Relaxed point defects in MnN (Fm-3m)

Each is one defect in a periodic cell, named by the atoms that it adds and removes. Nearby atoms may have rearranged, and its site needn't be the most stable one. Unless it was free, the lattice is the bulk crystal's, which may come from another functional.

O in place of one N atom (Mn36N35O, net moment 0.1 μB), relaxed in r2SCAN:
72
Lattice="0 4.208 -8.2952 8.416 0 4.1476 4.208 -8.416 0" pbc="T T T"
N 2.104 -0.001 -8.295
Mn 6.309 -4.259 -6.222
N 4.208 -4.205 -6.221
Mn 4.155 -2.103 -6.22
O 6.312 -2.104 -6.221
Mn 2.098 0.005 -6.222
N 4.208 -0.002 -6.221
N 2.104 2.08 -6.222
Mn 4.208 2.104 -6.221
Mn 8.413 -0.003 -4.15
Mn 2.104 2.101 -4.153
Mn 4.211 -4.205 -4.149
N 6.312 -4.205 -4.142
Mn 8.413 -4.205 -4.148
N 10.52 -4.207 -4.148
N 4.209 -2.103 -4.144
Mn 6.312 -2.103 -4.062
N 8.414 -2.104 -4.143
Mn 10.52 -2.104 -4.148
N 2.103 0 -4.148
Mn 4.21 -0.003 -4.149
N 6.313 -0.003 -4.141
N 0 2.103 -4.147
N 4.206 2.103 -4.147
Mn 6.313 2.107 -4.142
N 8.416 2.104 -4.148
Mn 4.204 -6.312 -2.079
N 6.309 -6.315 -2.096
N 4.21 -4.209 -2.074
Mn 6.312 -4.208 -2.074
N 8.414 -4.207 -2.073
Mn 10.514 -4.213 -2.073
N 2.101 -2.107 -2.073
Mn 4.204 -2.101 -2.069
N 6.315 -2.101 -2.052
Mn 8.42 -2.104 -2.069
N 10.5 -2.1 -2.072
Mn 2.105 -0.003 -2.077
N 4.208 0 -2.074
Mn 6.311 0.003 -2.07
N 8.415 -0.003 -2.073
Mn 4.212 2.101 -2.078
N 6.315 2.107 -2.074
Mn 8.409 2.099 -2.075
Mn 6.312 -6.313 -0.086
Mn 4.211 -8.413 0.003
N 4.21 -6.312 -0.005
N 8.414 -6.313 -0.004
Mn 10.522 -6.311 -0.004
Mn 4.211 -4.211 0.001
N 6.312 -4.211 -0.005
Mn 8.413 -4.211 0.001
N 10.52 -4.208 0
Mn 2.103 -2.107 -0.005
N 4.21 -2.103 0
Mn 6.312 -2.101 0.005
N 8.416 -2.103 0
Mn 10.518 -2.105 0.004
N 2.103 0.003 -0.007
Mn 4.206 0.003 0.002
N 6.313 0 0
Mn 8.416 0 0
N 8.416 -8.413 2.073
Mn 8.469 -6.313 2.073
N 10.54 -6.316 2.072
Mn 6.314 -4.157 2.074
N 8.416 -4.211 2.073
Mn 10.526 -4.203 2.073
N 6.312 -2.08 2.075
Mn 8.423 -2.099 2.075
Mn 6.318 -0.005 2.074
N 8.417 0.003 2.073

One N vacancy (Mn36N35, net moment 0.1 μB), relaxed in r2SCAN:
71
Lattice="0 4.208 -8.2952 8.416 0 4.1476 4.208 -8.416 0" pbc="T T T"
Mn 4.218 -4.201 -8.286
N 4.245 -4.171 -6.22
Mn 6.313 -4.222 -6.221
N 8.381 -4.158 -6.221
Mn 4.193 -2.105 -6.219
Mn 2.096 -0.019 -6.226
N 4.243 -0.05 -6.222
N 2.11 2.055 -6.212
Mn 4.208 2.104 -6.221
Mn 4.218 -4.2 -4.152
N 6.313 -4.17 -4.176
N 4.243 -2.104 -4.172
N 8.368 -2.103 -4.177
N 2.105 -0.015 -4.151
Mn 4.214 -0.009 -4.15
N 6.311 -0.035 -4.173
Mn 8.406 -0.007 -4.156
N 0.014 2.105 -4.151
Mn 2.107 2.096 -4.168
Mn 6.313 2.112 -4.154
Mn 8.406 -4.2 -4.15
N 10.52 -4.192 -4.145
Mn 6.31 -2.101 -4.126
Mn 10.52 -2.104 -4.148
N 10.519 -0.016 -4.15
N 4.206 2.104 -4.149
N 8.416 2.104 -4.148
Mn 4.232 -6.311 -2.075
N 6.3 -6.314 -2.093
N 4.223 -4.21 -2.073
Mn 6.312 -4.208 -2.074
N 8.401 -4.206 -2.075
Mn 10.511 -4.207 -2.072
N 2.094 -2.106 -2.079
Mn 4.215 -2.103 -2.07
N 6.324 -2.102 -2.054
Mn 8.392 -2.105 -2.073
N 10.473 -2.094 -2.078
Mn 2.106 0 -2.076
N 4.208 0 -2.074
Mn 6.31 0 -2.072
N 8.405 -0.01 -2.074
Mn 4.201 2.103 -2.077
N 6.321 2.106 -2.069
Mn 8.416 2.095 -2.075
N 4.256 -6.313 0.029
Mn 6.314 -6.315 -0.021
N 8.381 -6.311 0.025
Mn 10.527 -6.309 0.006
Mn 4.218 -4.216 0.002
N 6.311 -4.246 0.029
Mn 8.406 -4.216 0.004
N 10.52 -4.208 0
Mn 2.103 -2.112 0.007
N 4.21 -2.104 0.002
Mn 6.309 -2.096 0.02
N 8.401 -2.105 0.004
Mn 10.512 -2.107 -0.006
N 2.105 0.035 0.026
Mn 4.202 0.009 0.003
N 6.311 0.015 0.004
Mn 8.416 0 0
Mn 8.431 -6.311 2.072
N 10.567 -6.322 2.078
Mn 6.311 -4.194 2.074
N 8.379 -4.245 2.073
Mn 10.529 -4.209 2.072
N 6.306 -2.055 2.065
Mn 8.416 -2.095 2.075
Mn 6.32 0.019 2.078
N 8.427 0.01 2.074
